Relaxed structures: ZnSe/Zn0.625Cd0.375S0.125Se0.75Te0.125 on ZnSe(001)

Each layer is strained to the substrate's lattice, and an alloy is one quasirandom cell.

Bulk Zn0.625Cd0.375S0.125Se0.75Te0.125, strained in its (001) plane (6 Cd, 2 S, 12 Se, 2 Te and 10 Zn atoms), relaxed in r2SCAN+rVV10:
32
Lattice="7.9861 0 0 0 7.9861 0 0 0 12.1646" pbc="T T T"
Zn 7.933 0.057 0.723
Cd 7.936 3.945 0.72
Zn 4.021 0.123 0.783
Cd 4.011 3.815 0.817
Se 1.981 0.042 2.123
Se 5.984 0.16 2.236
Se 1.962 3.991 2.387
Se 5.997 3.877 2.494
Zn 5.932 1.934 3.926
Cd 2.072 6.087 3.924
Cd 5.935 6.091 3.86
Cd 2.056 1.934 3.974
Se 7.853 1.948 5.405
S 4.141 1.957 5.426
S 4.034 6.025 5.537
Se 7.968 6.022 5.511
Zn 4.127 3.969 6.711
Zn 4.073 0.023 6.802
Zn 7.854 3.951 6.798
Zn 7.961 0.032 6.898
Se 2.035 0.124 8.171
Te 2.013 3.878 8.219
Se 5.996 0.011 8.326
Se 5.978 3.975 8.349
Zn 6.047 6.007 9.731
Zn 5.992 1.968 9.796
Cd 1.897 6.099 9.806
Zn 2.009 1.879 9.863
Se 4.015 1.873 11.244
Se 7.977 1.89 11.251
Te 4.096 6.048 11.416
Se 7.836 6.099 11.406

A superlattice of the two layers (11 Cd, 4 S, 42 Se, 2 Te and 37 Zn atoms), relaxed in r2SCAN:
96
Lattice="7.9861 0 0 0 7.9861 0 0 0 35.1758" pbc="T T T"
Zn 4.014 3.978 0.644
Zn 4.018 0.018 0.706
Zn 7.964 0.007 0.84
Zn 7.966 3.979 0.769
Se 2.03 0.013 2.144
Se 2.027 3.969 2.102
Se 5.957 3.99 2.143
Se 5.955 7.984 2.193
Zn 2.017 5.97 3.513
Zn 2.011 2.003 3.552
Zn 5.969 2.009 3.568
Zn 5.968 5.97 3.569
Se 0.002 1.991 4.945
Se 0.012 5.977 4.931
Se 3.986 1.987 4.98
Se 3.978 5.972 4.97
Zn 0.004 3.987 6.349
Zn 0.003 7.972 6.349
Zn 3.986 3.98 6.374
Zn 3.985 7.968 6.373
Se 1.988 3.979 7.767
Se 5.994 3.98 7.759
Se 1.988 7.974 7.776
Se 5.993 7.972 7.767
Zn 1.992 1.989 9.178
Zn 5.991 1.988 9.172
Zn 1.992 5.969 9.171
Zn 5.987 5.969 9.168
Se 3.991 2.001 10.582
Se 7.985 2.001 10.586
Se 3.99 5.965 10.577
Se 7.983 5.965 10.576
Zn 0.002 3.99 12.013
Zn 3.986 3.986 12.017
Zn 0.003 7.97 11.957
Zn 3.984 7.973 11.961
Se 5.991 7.983 13.349
Se 1.991 4.004 13.442
Se 5.992 3.995 13.428
Se 1.99 7.976 13.366
Zn 1.979 1.967 14.796
Zn 6.001 1.963 14.791
Zn 1.992 6.026 14.839
Zn 6.001 6.025 14.797
Se 3.992 1.908 16.17
Se 7.981 1.913 16.21
Se 4.013 6.092 16.207
Se 7.97 6.092 16.243
Zn 3.999 0.024 17.71
Cd 4.014 3.982 17.738
Zn 7.969 0.026 17.76
Cd 7.949 3.988 17.795
Se 2.014 0.013 19.132
Se 5.962 0.114 19.188
Se 2.015 4.02 19.387
Se 5.956 3.9 19.474
Cd 2.078 1.941 20.936
Zn 5.909 1.919 20.866
Cd 5.949 6.095 20.869
Cd 2.076 6.088 20.952
Se 7.85 1.945 22.34
S 4.15 1.956 22.403
S 4.046 6.027 22.539
Se 7.971 6.02 22.516
Zn 4.133 3.966 23.689
Zn 4.072 0.029 23.786
Zn 7.861 3.926 23.765
Zn 7.963 0.053 23.868
Se 2.033 0.137 25.147
Te 2.017 3.881 25.193
Se 6.001 0.018 25.295
Se 5.988 3.977 25.319
Zn 6.049 6.013 26.696
Zn 2.019 1.89 26.843
Zn 6.004 1.974 26.756
Cd 1.9 6.108 26.778
Se 4.03 1.875 28.211
Se 7.977 1.9 28.217
Te 4.104 6.054 28.384
Se 7.834 6.118 28.37
Cd 7.926 3.962 29.837
Zn 4.038 0.128 29.921
Zn 7.905 0.074 29.856
Cd 4.022 3.817 29.944
Se 1.974 0.058 31.216
Se 5.981 0.178 31.404
Se 1.958 3.999 31.484
Se 6.002 3.873 31.629
Cd 2.058 6.106 32.997
Cd 5.93 6.079 32.999
Cd 2.031 1.939 33.058
Zn 5.937 1.966 33.11
S 4.087 1.969 34.545
Se 7.887 1.961 34.569
Se 0.002 6.018 34.613
S 3.991 6.02 34.625
